Relaxed point defects in Li2ZnGeS4 (Pmn21)

Each is one defect in a periodic cell, named by the atoms that it adds and removes. Nearby atoms may have rearranged, and its site needn't be the most stable one. Unless it was free, the lattice is the bulk crystal's, which may come from another functional.

One interstitial Ge atom (Ge9Li16S32Zn8, charge +3, atomic moments summing to 0.7 μB), loosely relaxed in r2SCAN:
65
Lattice="7.4421 6.8484 -6.2523 7.4421 -6.8484 -6.2523 -7.4421 6.8484 -6.2523" pbc="T T T"
S 7.403 4.576 -16.59
S 5.509 8.015 -16.391
Li 5.559 5.711 -15.668
S 3.687 9.061 -13.451
S 3.583 2.221 -13.445
S 11.073 2.296 -13.409
S 7.236 2.641 -13.258
S 1.669 5.541 -13.177
S 5.798 5.785 -13.242
Li 1.669 0.867 -12.639
Li 9.149 1.152 -12.557
Zn 5.02 3.767 -12.617
Li 5.538 0.925 -12.503
Li 12.952 1.101 -12.547
Ge 7.634 4.742 -12.513
Li 1.804 7.995 -12.484
Li 5.567 8.079 -12.458
Ge 2.031 3.538 -11.844
S 3.862 4.266 -10.452
S 0.1 4.491 -10.427
S 7.465 -2.275 -10.315
S 7.512 4.619 -10.301
S 3.695 -2.453 -10.22
S 11.152 -2.46 -10.198
S 1.913 1.361 -10.204
S 5.593 1.179 -10.115
S 9.351 1.198 -10.138
S 1.844 8.112 -10.067
S 5.469 8.091 -10.072
S -1.945 8.054 -10.029
Li 5.541 -1.173 -9.497
Li 1.855 -1.14 -9.516
Li 9.334 -1.132 -9.404
Ge 3.827 2.247 -9.367
Ge 11.155 2.284 -9.413
Zn 7.52 2.452 -9.418
Li -1.843 5.715 -9.356
Li 1.934 5.83 -9.4
Li 5.66 5.822 -9.403
Ge 3.664 9.208 -9.379
Zn -0.051 9.335 -9.398
Zn -0.161 2.391 -9.336
S 3.692 2.352 -7.192
S 7.336 -4.284 -7.079
S 1.949 -1.109 -7.055
S -0.001 2.439 -7.053
S 7.398 2.411 -7.089
S 5.382 -1.052 -7.046
S -5.636 5.514 -7.019
S -1.826 5.553 -6.997
S 5.637 5.63 -7.026
S 1.782 5.654 -7.014
Ge 7.1 -2.152 -6.421
Li 1.842 1.177 -6.252
Zn -3.729 4.322 -6.293
Ge 0.008 4.514 -6.284
Zn 3.711 4.514 -6.301
Ge 7.413 4.473 -6.303
Zn 3.66 -2.465 -6.242
Li 5.55 1.243 -6.204
S 3.816 -2.485 -3.939
S 1.849 1.173 -3.83
Ge 3.648 2.314 -3.257
Zn -0.053 2.441 -3.228
Li 1.983 -1.174 -3.141

One interstitial Ge atom (Ge9Li16S32Zn8, charge +1, atomic moments summing to 0.6 μB), relaxed in r2SCAN:
65
Lattice="7.4421 6.8484 -6.2523 7.4421 -6.8484 -6.2523 -7.4421 6.8484 -6.2523" pbc="T T T"
S 7.43 4.53 -16.556
S 5.517 8.054 -16.354
Li 5.536 5.706 -15.691
S 3.718 9.193 -13.468
S 3.708 2.125 -13.445
S 11.149 2.304 -13.421
S 7.432 2.44 -13.34
S 1.82 5.619 -13.204
S 5.62 5.607 -13.234
Li 1.721 8.111 -12.782
Li 5.681 8.083 -12.668
Zn 3.745 4.202 -12.618
Li 1.786 1.091 -12.479
Li 5.635 1.091 -12.487
Li 9.271 1.136 -12.501
Li 13.036 1.145 -12.515
Ge 7.464 4.503 -12.531
Ge 3.645 6.721 -11.462
S 7.437 -2.316 -10.294
S -0.019 4.531 -10.3
S 3.7 4.516 -10.267
S 7.43 4.528 -10.317
S 11.154 -2.533 -10.154
S 3.71 -2.438 -10.198
S 1.878 1.144 -10.095
S 5.536 1.138 -10.103
S 9.345 1.204 -10.085
S -1.929 7.977 -10.117
S 1.914 8.059 -10.116
S 5.508 8.059 -10.102
Zn 7.394 2.383 -9.452
Li 1.849 -1.154 -9.403
Li 5.573 -1.156 -9.402
Li 9.336 -1.143 -9.43
Ge 3.709 2.273 -9.36
Ge 11.156 2.341 -9.447
Zn 0.016 2.382 -9.436
Li -1.895 5.659 -9.379
Ge 3.714 9.231 -9.366
Zn -0.155 9.289 -9.402
Li 1.806 5.653 -9.293
Li 5.599 5.656 -9.315
S 7.441 -4.396 -7.078
S 3.701 2.223 -7.101
S 0.055 2.484 -7.093
S 7.328 2.497 -7.108
S 1.789 -1.208 -6.997
S 5.643 -1.206 -6.993
S -5.671 5.635 -6.978
S -1.795 5.636 -6.972
S 1.825 5.647 -6.917
S 5.588 5.655 -6.927
Zn 3.715 -2.39 -6.301
Ge 7.404 -2.34 -6.258
Li 1.82 1.111 -6.268
Li 5.583 1.112 -6.267
Zn 3.711 4.356 -6.255
Zn -3.733 4.466 -6.295
Ge 0.007 4.53 -6.268
Ge 7.404 4.539 -6.278
S 3.707 -2.442 -3.972
S 1.891 1.133 -3.861
Ge 3.703 2.232 -3.171
Li 1.86 -1.191 -3.136
Zn 0.099 2.435 -3.146

S in place of one Li atom (Ge8Li15S33Zn8, charge +1), loosely relaxed in r2SCAN:
64
Lattice="7.4421 6.8484 -6.2523 7.4421 -6.8484 -6.2523 -7.4421 6.8484 -6.2523" pbc="T T T"
S 7.353 4.517 -16.488
S 5.479 8.053 -16.38
Li 5.491 5.72 -15.632
S 3.707 2.359 -13.534
S 11.192 2.302 -13.392
S 3.708 9.174 -13.428
S 7.456 2.477 -13.287
S 1.804 5.739 -13.252
S 5.658 5.689 -13.224
Zn 3.721 4.459 -12.666
Li 5.559 1.202 -12.628
Li 9.301 1.162 -12.52
Li 13.122 1.171 -12.549
Ge 7.444 4.551 -12.517
Li 1.849 8.026 -12.479
Li 5.606 8.015 -12.518
S 1.402 0.651 -12.033
S 7.465 -2.266 -10.374
S 0.031 4.555 -10.353
S 3.692 4.324 -10.304
S 7.449 4.587 -10.285
S 5.585 1.169 -10.19
S 3.787 -2.472 -10.136
S 9.347 1.214 -10.097
S 5.551 8.039 -10.096
S -1.892 8.057 -10.146
S 1.941 8.071 -10.078
S 1.867 0.981 -9.994
Ge 3.824 2.293 -9.504
Zn 7.457 2.443 -9.453
Li -1.855 5.723 -9.462
Li 1.904 5.708 -9.46
Li 5.525 5.679 -9.453
Li 5.62 -1.139 -9.366
Li 9.342 -1.143 -9.424
Ge 11.135 2.342 -9.41
Zn -0.184 2.487 -9.417
Ge 3.762 9.141 -9.357
Zn -0.005 9.216 -9.366
Li 1.86 -1.409 -9.304
S 3.694 2.285 -7.297
S 7.365 -4.23 -7.201
S 0.008 2.487 -7.116
S 7.459 2.471 -7.086
S 1.837 5.687 -7.052
S 5.602 -1.118 -6.959
S -1.757 5.677 -7.034
S 5.651 5.652 -7.006
S 1.82 -1.202 -6.95
S -5.598 5.621 -6.684
Zn 3.703 4.437 -6.371
Zn 3.74 -2.401 -6.26
Ge 7.435 -2.229 -6.336
Li 1.832 1.137 -6.302
Li 5.584 1.186 -6.296
Ge 0.056 4.571 -6.334
Zn -3.432 4.35 -6.172
Ge 7.323 4.462 -6.182
S 3.717 4.402 -4.047
S 3.705 -2.43 -3.906
S 1.939 1.215 -3.911
Zn 0.047 2.443 -3.264
Ge 3.75 2.352 -3.211
Li 1.889 -1.05 -3.114

S in place of one Li atom (Ge8Li15S33Zn8, charge +3), loosely relaxed in r2SCAN:
64
Lattice="7.4421 6.8484 -6.2523 7.4421 -6.8484 -6.2523 -7.4421 6.8484 -6.2523" pbc="T T T"
S 7.336 4.567 -16.486
S 5.44 8.03 -16.337
Li 5.445 5.715 -15.611
S 4.011 2.342 -13.481
S 11.106 2.356 -13.431
S 7.445 2.525 -13.353
S 3.654 9.181 -13.428
S 1.785 5.592 -13.282
S 5.622 5.706 -13.23
Zn 3.73 4.473 -12.604
Li 5.759 1.038 -12.515
Li 9.257 1.132 -12.501
Li 12.866 1.092 -12.462
Ge 7.428 4.596 -12.542
Li 1.826 7.942 -12.517
Li 5.571 8.022 -12.533
S 1.832 0.864 -12.338
S 7.444 -2.321 -10.347
S 3.702 4.354 -10.265
S 0.054 4.527 -10.316
S 7.432 4.605 -10.318
S 3.742 -2.452 -10.165
S 1.906 1.049 -10.245
S -1.891 8.034 -10.182
S 5.608 1.16 -10.125
S 9.313 1.203 -10.082
S 5.509 8.05 -10.105
S 1.91 8.056 -10.109
Li 9.311 -1.166 -9.45
Ge 3.888 2.344 -9.475
Zn 7.472 2.485 -9.465
Li -1.856 5.705 -9.471
Li 5.538 5.719 -9.453
Li 1.85 -1.313 -9.355
Li 5.602 -1.177 -9.366
Ge 11.096 2.343 -9.408
Zn -0.277 2.499 -9.378
Li 1.899 5.726 -9.403
Zn -0.004 9.229 -9.436
Ge 3.712 9.159 -9.403
S 3.68 2.23 -7.29
S 7.172 -4.358 -7.1
S 0.033 2.421 -7.104
S 7.511 2.58 -7.097
S 5.612 -1.176 -6.962
S 1.794 -1.149 -6.985
S -1.731 5.62 -7.046
S 1.829 5.647 -7.005
S 5.566 5.66 -7.012
S -5.616 5.738 -6.727
Li 5.651 1.171 -6.363
Zn 3.662 4.376 -6.356
Zn 3.682 -2.366 -6.27
Ge 7.407 -2.284 -6.278
Ge 0.06 4.5 -6.311
Li 1.827 1.113 -6.181
Zn -3.389 4.316 -6.167
Ge 7.226 4.522 -6.156
S 3.701 4.353 -4.018
S 3.711 -2.441 -3.925
S 1.919 1.189 -3.748
Ge 3.771 2.306 -3.223
Zn -0.016 2.408 -3.204
Li 1.891 -1.123 -3.143

S in place of one Li atom (Ge8Li15S33Zn8, charge -1), loosely relaxed in r2SCAN:
64
Lattice="7.4421 6.8484 -6.2523 7.4421 -6.8484 -6.2523 -7.4421 6.8484 -6.2523" pbc="T T T"
S 7.435 4.522 -16.574
S 5.414 8.067 -16.41
Li 5.604 5.739 -15.644
S 3.539 2.228 -13.5
S 11.198 2.259 -13.464
S 3.75 9.12 -13.468
S 7.396 2.424 -13.326
S 1.799 5.695 -13.264
S 5.593 5.589 -13.216
Li 9.278 1.15 -12.574
Li 5.481 1.183 -12.571
Li 13.154 1.163 -12.557
Zn 3.647 4.321 -12.597
Li 5.687 7.994 -12.631
Ge 0.075 11.399 -12.557
Ge 7.398 4.482 -12.508
Li 1.894 7.997 -12.511
S 1.236 1.497 -11.079
S -0.145 4.799 -10.413
S 7.415 4.575 -10.286
S 11.182 -2.403 -10.168
S 3.654 4.256 -10.218
S 5.563 7.975 -10.165
S 5.72 1.222 -10.121
S 9.311 1.188 -10.149
S 1.934 8.007 -10.095
S -1.917 8.059 -10.088
Zn -0.201 2.616 -9.681
Li 5.57 -1.141 -9.508
S 2.312 0.828 -9.467
Li 1.942 -1.507 -9.351
Li 9.295 -1.149 -9.432
Ge 11.09 2.301 -9.438
Zn 7.534 2.457 -9.388
Li 1.857 5.64 -9.431
Li 5.48 5.648 -9.431
Li -2.034 5.757 -9.403
Ge 3.775 9.09 -9.439
Zn 0.006 9.242 -9.426
Ge 3.98 2.286 -9.267
S 0.037 2.527 -7.301
S 7.393 -4.249 -7.181
S 5.542 -1.12 -7.088
S 3.932 2.375 -7.05
S 7.519 2.464 -7.064
S 1.763 -1.286 -6.964
S -5.592 5.656 -6.989
S -1.806 5.665 -7.005
S 1.846 5.662 -7.017
S 5.702 5.675 -7.004
Li 1.902 1.188 -6.532
Ge 7.369 -2.21 -6.388
Zn -3.737 4.416 -6.365
Ge 0.02 4.539 -6.375
Zn 3.723 -2.444 -6.319
Li 5.721 1.132 -6.21
Zn 3.793 4.523 -6.241
S 0.01 4.522 -4.154
S 3.641 -2.474 -3.976
S 1.935 1.243 -4.027
S -3.651 4.284 -4.009
Li 1.847 -1.065 -3.156
Ge 3.704 2.343 -3.179
Zn 0.029 2.393 -3.24

S in place of one Li atom (Ge8Li15S33Zn8, charge -3), relaxed in r2SCAN:
64
Lattice="7.4421 6.8484 -6.2523 7.4421 -6.8484 -6.2523 -7.4421 6.8484 -6.2523" pbc="T T T"
S 7.375 4.61 -16.363
S 5.544 8.062 -16.361
Li 5.542 5.733 -15.574
S 3.602 2.558 -13.46
S 11.213 2.227 -13.396
S 3.706 9.089 -13.443
S 7.326 2.397 -13.238
S 1.745 5.806 -13.179
S 5.649 5.725 -13.142
Li 5.223 1.049 -12.634
Li 13.225 1.01 -12.575
Li 9.258 1.126 -12.571
Ge 7.396 4.479 -12.477
Zn 3.662 4.6 -12.515
Li 1.727 8.091 -12.509
Li 5.631 8.053 -12.467
Ge 0.398 11.286 -12.516
S 7.471 -2.307 -10.266
S 7.46 4.485 -10.264
S -0.094 4.663 -10.282
S 3.716 -2.486 -10.177
S 11.156 -2.374 -10.215
S 1.867 1.235 -10.164
S 5.422 1.193 -10.227
S 9.366 1.17 -10.158
S 3.71 4.425 -10.167
S 1.903 8.082 -10.055
S -1.938 8.092 -10.037
S 5.564 8.056 -10.047
Zn 0.023 2.48 -9.468
Li 1.825 -1.121 -9.386
Li 5.553 -1.111 -9.439
Ge 3.652 2.309 -9.447
Zn 7.363 2.304 -9.376
Ge 11.153 2.28 -9.428
Li 1.85 5.716 -9.394
Ge 3.737 9.149 -9.368
Li 9.32 -1.122 -9.342
Li 5.613 5.662 -9.277
Li -2.024 5.752 -9.294
Zn -0.033 9.363 -9.329
S 3.656 2.286 -7.219
S -4.404 6.312 -7.212
S 7.257 2.141 -7.148
S 0.022 2.447 -7.091
S 7.524 -4.248 -6.979
S 5.497 -1.164 -6.999
S 1.907 5.616 -6.968
S 1.777 -1.278 -6.949
S 5.704 5.512 -6.926
S -1.633 5.577 -6.939
Li 1.83 1.099 -6.354
Zn 3.698 -2.48 -6.285
Ge 7.364 -2.195 -6.278
Zn -3.774 4.36 -6.277
Zn 3.84 4.419 -6.303
Li 5.46 1.111 -6.219
Ge 0.132 4.497 -6.245
S 3.681 -2.505 -3.957
S 1.949 1.327 -3.973
Li 1.899 -0.991 -3.107
Ge 3.716 2.43 -3.13
Zn 0.074 2.412 -3.03
S 0.999 -0.239 -1.031

S in place of one Li atom (Ge8Li15S33Zn8, charge +2, atomic moments summing to 0.7 μB), relaxed in r2SCAN:
64
Lattice="7.4421 6.8484 -6.2523 7.4421 -6.8484 -6.2523 -7.4421 6.8484 -6.2523" pbc="T T T"
S 7.342 4.553 -16.476
S 5.47 8.042 -16.379
Li 5.467 5.729 -15.617
S 3.815 2.394 -13.535
S 11.157 2.324 -13.399
S 3.695 9.161 -13.43
S 7.407 2.491 -13.305
S 1.792 5.72 -13.265
S 5.635 5.694 -13.22
Li 5.599 1.105 -12.563
Zn 3.698 4.509 -12.622
Li 9.269 1.154 -12.518
Li 13.056 1.168 -12.53
Ge 7.422 4.561 -12.508
Li 1.84 8.018 -12.478
Li 5.602 8.017 -12.529
S 1.693 0.707 -12.139
S 7.466 -2.276 -10.387
S 0.043 4.536 -10.351
S 3.686 4.312 -10.278
S 7.432 4.593 -10.282
S 5.596 1.154 -10.15
S 3.789 -2.47 -10.143
S 1.895 0.975 -10.051
S 9.341 1.219 -10.098
S 5.53 8.039 -10.105
S -1.903 8.06 -10.146
S 1.925 8.078 -10.08
Ge 3.851 2.292 -9.47
Zn 7.467 2.455 -9.455
Li -1.852 5.71 -9.48
Li 1.898 5.718 -9.453
Li 5.516 5.69 -9.45
Li 5.625 -1.159 -9.356
Li 9.327 -1.132 -9.438
Ge 11.13 2.341 -9.411
Zn -0.209 2.482 -9.414
Ge 3.746 9.148 -9.366
Zn -0.006 9.234 -9.384
Li 1.872 -1.409 -9.305
S 3.702 2.271 -7.272
S 7.317 -4.246 -7.197
S 0.027 2.465 -7.119
S 7.484 2.524 -7.087
S -1.749 5.648 -7.056
S 1.842 5.684 -7.053
S 1.793 -1.195 -6.954
S 5.595 -1.128 -6.953
S 5.639 5.677 -7.004
S -5.57 5.629 -6.662
Zn 3.698 4.436 -6.383
Zn 3.712 -2.389 -6.258
Ge 7.423 -2.227 -6.322
Li 1.833 1.124 -6.273
Li 5.624 1.188 -6.309
Ge 0.068 4.554 -6.348
Zn -3.39 4.312 -6.166
Ge 7.291 4.494 -6.162
S 3.704 4.403 -4.05
S 3.709 -2.435 -3.912
S 1.918 1.204 -3.863
Ge 3.733 2.35 -3.263
Zn 0.011 2.443 -3.274
Li 1.888 -1.084 -3.139

S in place of one Li atom (Ge8Li15S33Zn8, charge -2, atomic moments summing to 0.7 μB), loosely relaxed in r2SCAN:
64
Lattice="7.4421 6.8484 -6.2523 7.4421 -6.8484 -6.2523 -7.4421 6.8484 -6.2523" pbc="T T T"
S 7.403 4.613 -16.376
S 5.553 8.065 -16.362
Li 5.533 5.737 -15.586
S 11.185 2.282 -13.399
S 3.602 2.476 -13.433
S 3.738 9.082 -13.439
S 7.355 2.415 -13.251
S 5.645 5.702 -13.169
S 1.769 5.781 -13.191
Li 5.325 1.095 -12.59
Li 9.27 1.142 -12.552
Li 13.143 1.133 -12.552
Zn 3.682 4.545 -12.53
Ge 7.417 4.503 -12.505
Li 5.653 8.022 -12.486
Li 1.788 8.074 -12.485
S 7.467 -2.3 -10.28
S 7.469 4.533 -10.289
S -0.054 4.632 -10.294
S 3.73 -2.49 -10.186
S 11.149 -2.414 -10.201
S 1.898 1.248 -10.175
S 5.474 1.196 -10.179
S 3.723 4.41 -10.179
S 9.386 1.182 -10.143
S -1.935 8.089 -10.056
S 1.902 8.081 -10.052
S 5.556 8.058 -10.063
Zn 0.043 2.459 -9.461
Li 1.874 -1.08 -9.435
Li 5.562 -1.12 -9.417
Li 9.325 -1.124 -9.351
Ge 3.678 2.309 -9.438
Ge 11.177 2.302 -9.426
Zn 7.408 2.358 -9.441
Li -1.968 5.738 -9.361
Li 1.873 5.71 -9.413
Ge -3.74 9.236 -9.356
Ge 3.737 9.15 -9.368
Li 5.585 5.688 -9.339
Zn -0.034 9.333 -9.338
S 3.698 2.265 -7.202
S 7.389 2.303 -7.168
S 0.043 2.446 -7.087
S -4.512 6.162 -7.096
S 7.505 -4.279 -7.006
S 1.787 -1.245 -6.988
S 5.569 -1.147 -6.988
S -1.643 5.601 -6.977
S 1.847 5.634 -6.983
S 5.418 5.653 -6.954
Zn 3.713 -2.418 -6.297
Ge 7.406 -2.231 -6.282
Li 1.85 1.101 -6.3
Zn -3.53 4.315 -6.255
Zn 3.668 4.377 -6.274
Ge 0.103 4.496 -6.252
Li 5.571 1.154 -6.242
Ge 7.321 4.521 -6.243
S 3.702 -2.486 -3.964
S 1.929 1.264 -3.902
Li 1.924 -1.062 -3.055
Zn 0.048 2.424 -3.059
S 0.879 -0.459 -0.924

S in place of one Zn atom (Ge8Li16S33Zn7, charge +2), loosely relaxed in r2SCAN:
64
Lattice="7.4421 6.8484 -6.2523 7.4421 -6.8484 -6.2523 -7.4421 6.8484 -6.2523" pbc="T T T"
S 7.437 4.591 -16.56
S 5.286 8.032 -16.399
Li 5.536 5.675 -15.671
S 3.714 2.276 -13.456
S 11.171 2.278 -13.465
S 3.708 9.168 -13.421
S 7.444 2.467 -13.332
S 5.639 5.627 -13.273
S 1.786 5.591 -13.096
Li 1.879 1.117 -12.566
Li 12.995 1.112 -12.557
Li 5.528 7.913 -12.593
Li 5.608 1.203 -12.51
Li 9.282 1.208 -12.504
Zn 3.788 4.382 -12.545
Ge 7.444 4.528 -12.546
Li 1.811 8.033 -12.523
S 7.442 4.591 -10.327
S 11.128 -2.456 -10.174
S 3.758 -2.446 -10.184
S 0.018 4.297 -10.173
S 3.77 4.409 -10.2
S 5.512 8.051 -10.181
S 2.129 1.23 -10.12
S 5.605 1.186 -10.076
S 9.255 1.182 -10.075
S -1.898 8.066 -10.112
S 1.9 8.073 -10.123
Li 1.897 -1.186 -9.417
Ge 11.008 2.347 -9.382
S 0.036 2.383 -9.375
Ge 3.886 2.378 -9.362
Zn 7.438 2.485 -9.405
Li -1.982 5.743 -9.384
Li 5.59 5.748 -9.405
Li 1.988 5.765 -9.378
Ge 3.716 9.172 -9.433
Zn 0.001 9.306 -9.416
Li 5.59 -1.158 -9.335
Li 9.3 -1.154 -9.34
S 0.014 2.544 -7.275
S 3.739 2.329 -7.155
S 7.438 -4.502 -7.117
S 7.442 2.497 -7.075
S 1.808 -1.221 -7.02
S -5.632 5.665 -6.974
S -1.839 5.701 -6.989
S 1.855 5.707 -6.984
S 5.643 5.664 -6.984
S 5.663 -1.255 -6.836
Ge 7.446 -2.456 -6.399
Zn 3.66 -2.469 -6.288
Li 1.924 1.06 -6.325
Li 5.637 1.184 -6.26
Zn -3.763 4.441 -6.254
Ge 7.446 4.553 -6.273
Ge 0.009 4.75 -6.302
Zn 3.777 4.454 -6.241
S 0.004 4.501 -4.115
S 3.677 -2.457 -3.95
S 1.93 1.191 -3.916
Zn 0.001 2.328 -3.249
Ge 3.725 2.314 -3.174
Li 1.862 -1.118 -3.146

S in place of one Zn atom (Ge8Li16S33Zn7, charge +1, atomic moments summing to 0.7 μB), relaxed in r2SCAN:
64
Lattice="7.4421 6.8484 -6.2523 7.4421 -6.8484 -6.2523 -7.4421 6.8484 -6.2523" pbc="T T T"
S 7.434 4.562 -16.568
S 5.354 7.938 -16.408
Li 5.54 5.667 -15.662
S 3.711 2.279 -13.46
S 11.163 2.297 -13.457
S 3.681 9.154 -13.442
S 7.45 2.46 -13.336
S 5.63 5.621 -13.255
S 1.792 5.619 -13.163
Li 1.847 1.118 -12.621
Li 5.477 7.911 -12.564
Li 12.992 1.117 -12.524
Li 5.605 1.2 -12.508
Li 9.289 1.173 -12.515
Zn 3.75 4.391 -12.548
Ge 7.442 4.522 -12.546
Li 1.802 8.019 -12.534
S 7.451 -2.295 -10.282
S 7.447 4.579 -10.325
S 3.738 -2.455 -10.196
S 11.145 -2.479 -10.206
S 2.152 1.149 -10.219
S 3.757 4.377 -10.207
S 0.029 4.512 -10.241
S 5.521 8.058 -10.154
S 5.639 1.194 -10.085
S 9.291 1.192 -10.096
S -1.908 8.039 -10.116
S 1.91 8.064 -10.123
Li 1.878 -1.181 -9.407
Li 5.564 -1.14 -9.366
Li 9.341 -1.131 -9.37
Ge 3.867 2.321 -9.411
Ge 11.114 2.275 -9.42
Zn 7.484 2.469 -9.396
Li 5.58 5.725 -9.418
Li 1.966 5.75 -9.393
Ge 3.717 9.172 -9.424
Zn -0.005 9.278 -9.425
S 0.362 2.601 -9.277
Li -1.958 5.719 -9.343
S 3.683 2.295 -7.198
S 7.416 -4.442 -7.086
S 7.413 2.477 -7.066
S -0.118 2.572 -7.095
S 1.8 -1.202 -6.998
S -5.642 5.64 -6.997
S 5.629 5.645 -6.999
S 1.823 5.67 -6.982
S 5.645 -1.219 -6.905
S -1.832 5.709 -6.941
Ge 7.435 -2.385 -6.351
Zn 3.682 -2.441 -6.276
Li 1.811 1.122 -6.304
Li 5.582 1.175 -6.272
Zn -3.747 4.428 -6.28
Zn 3.749 4.426 -6.283
Ge 7.434 4.542 -6.283
Ge -0.003 4.687 -6.233
S 3.722 -2.492 -3.945
S 1.912 1.193 -3.887
Li 1.892 -1.153 -3.172
Ge 3.723 2.305 -3.179
Zn -0.002 2.379 -3.202

S in place of one Ge atom (Ge7Li16S33Zn8, charge +1, atomic moments summing to 0.6 μB), loosely relaxed in r2SCAN:
64
Lattice="7.4421 6.8484 -6.2523 7.4421 -6.8484 -6.2523 -7.4421 6.8484 -6.2523" pbc="T T T"
S 7.44 4.548 -16.559
S 5.547 8.06 -16.314
Li 5.567 5.691 -15.649
S 3.707 2.295 -13.424
S 11.174 2.294 -13.422
S 3.72 9.136 -13.432
S 7.441 2.475 -13.328
S 1.805 5.657 -13.279
S 5.639 5.653 -13.232
Zn 3.719 4.442 -12.555
Li 1.829 1.149 -12.505
Li 13.053 1.149 -12.505
Li 5.604 1.184 -12.526
Li 9.277 1.183 -12.525
Ge 7.44 4.537 -12.524
Li 1.829 7.992 -12.527
Li 5.565 7.975 -12.51
S -0.002 4.614 -10.341
S 7.441 4.556 -10.304
S 3.723 -2.476 -10.181
S 11.157 -2.474 -10.18
S 3.711 4.386 -10.207
S 1.891 1.212 -10.061
S 5.522 1.215 -10.115
S 9.359 1.216 -10.114
S -1.918 8.045 -10.096
S 1.915 8.045 -10.096
S 5.512 8.025 -10.11
Zn -0.002 2.474 -9.545
Li 1.872 -1.157 -9.397
Li 5.54 -1.119 -9.447
Li 9.339 -1.118 -9.448
Ge 3.721 2.327 -9.405
Ge 11.16 2.327 -9.405
Zn 7.44 2.427 -9.412
Li -1.9 5.711 -9.412
Li 1.896 5.712 -9.413
Li 5.554 5.682 -9.397
Ge 3.715 9.154 -9.389
Zn -0.001 9.266 -9.418
S 3.718 2.289 -7.18
S 7.441 -4.364 -7.086
S 7.44 2.471 -7.073
S 1.798 -1.195 -6.979
S 5.634 -1.191 -7.026
S -0.002 2.641 -7.04
S -1.906 5.628 -6.952
S 1.905 5.63 -6.954
S -5.649 5.661 -6.976
S 5.645 5.661 -6.976
Zn 3.72 -2.406 -6.304
Ge 7.44 -2.282 -6.318
Li 1.874 1.128 -6.258
Li 5.609 1.144 -6.275
Zn -3.816 4.392 -6.256
Zn 3.812 4.393 -6.256
Ge 7.44 4.534 -6.275
S -0.003 4.553 -6.295
S -0.003 4.464 -4.206
S 3.727 -2.463 -3.955
S 1.926 1.178 -3.857
Zn -0.003 2.289 -3.156
Li 1.885 -1.165 -3.145
Ge 3.724 2.306 -3.139

Li in place of one S atom (Ge8Li17S31Zn8, charge +3), relaxed in r2SCAN:
64
Lattice="7.4421 6.8484 -6.2523 7.4421 -6.8484 -6.2523 -7.4421 6.8484 -6.2523" pbc="T T T"
S 7.478 4.693 -16.586
S 5.531 8.045 -16.326
Li 5.565 5.723 -15.633
S 11.237 2.284 -13.455
S 3.737 2.233 -13.372
S 7.425 2.439 -13.378
S 3.786 9.152 -13.411
S 5.641 5.606 -13.241
S 1.833 5.631 -13.086
Ge 0.078 11.45 -12.555
Li 13.063 1.146 -12.469
Zn 3.814 4.347 -12.495
Ge 7.441 4.518 -12.525
Li 5.631 7.901 -12.547
Li 1.845 8.062 -12.542
Li 1.846 1.165 -12.434
Li 5.611 1.209 -12.369
Li 9.34 1.661 -12.301
Li 2.029 5.73 -10.576
S 7.429 -2.323 -10.254
S 7.436 4.496 -10.316
S 3.735 -2.483 -10.219
S 11.194 -2.516 -10.156
S -0.025 4.617 -10.226
S 3.82 4.354 -10.149
S -1.85 8.036 -10.054
S 1.866 8.07 -10.056
S 5.547 8.05 -10.129
S 9.335 1.11 -10.02
S 1.905 1.225 -10.028
S 5.524 1.152 -10.006
Li -2.097 5.597 -9.607
Zn -0.026 2.429 -9.463
Zn 0.008 9.463 -9.488
Li 1.937 -1.112 -9.376
Ge 3.73 2.304 -9.355
Ge 11.146 2.262 -9.387
Zn 7.432 2.392 -9.372
Li 5.609 5.717 -9.416
Ge 3.744 9.145 -9.41
Li 5.519 -1.153 -9.312
Li 9.405 -1.162 -9.278
Ge -3.703 9.109 -9.327
Li -0.014 6.929 -8.571
S 3.662 2.274 -7.12
S 0.09 2.468 -7.068
S 7.455 -4.381 -6.986
S 1.799 -1.228 -6.98
S 7.445 2.517 -7.031
S -5.595 5.724 -7.022
S -1.738 5.697 -7.038
S 5.695 5.687 -6.997
S 5.623 -1.19 -6.922
Zn 3.711 -2.434 -6.321
Li 5.615 1.136 -6.266
Zn -3.891 4.397 -6.278
Ge 7.404 -2.313 -6.231
Li 1.87 1.046 -6.153
Zn 4.32 4.141 -6.095
Ge -0.529 4.214 -6.047
S 3.588 -2.56 -3.988
S 1.93 1.178 -3.784
Li 1.842 -1.172 -3.18
Zn 0.013 2.338 -3.056
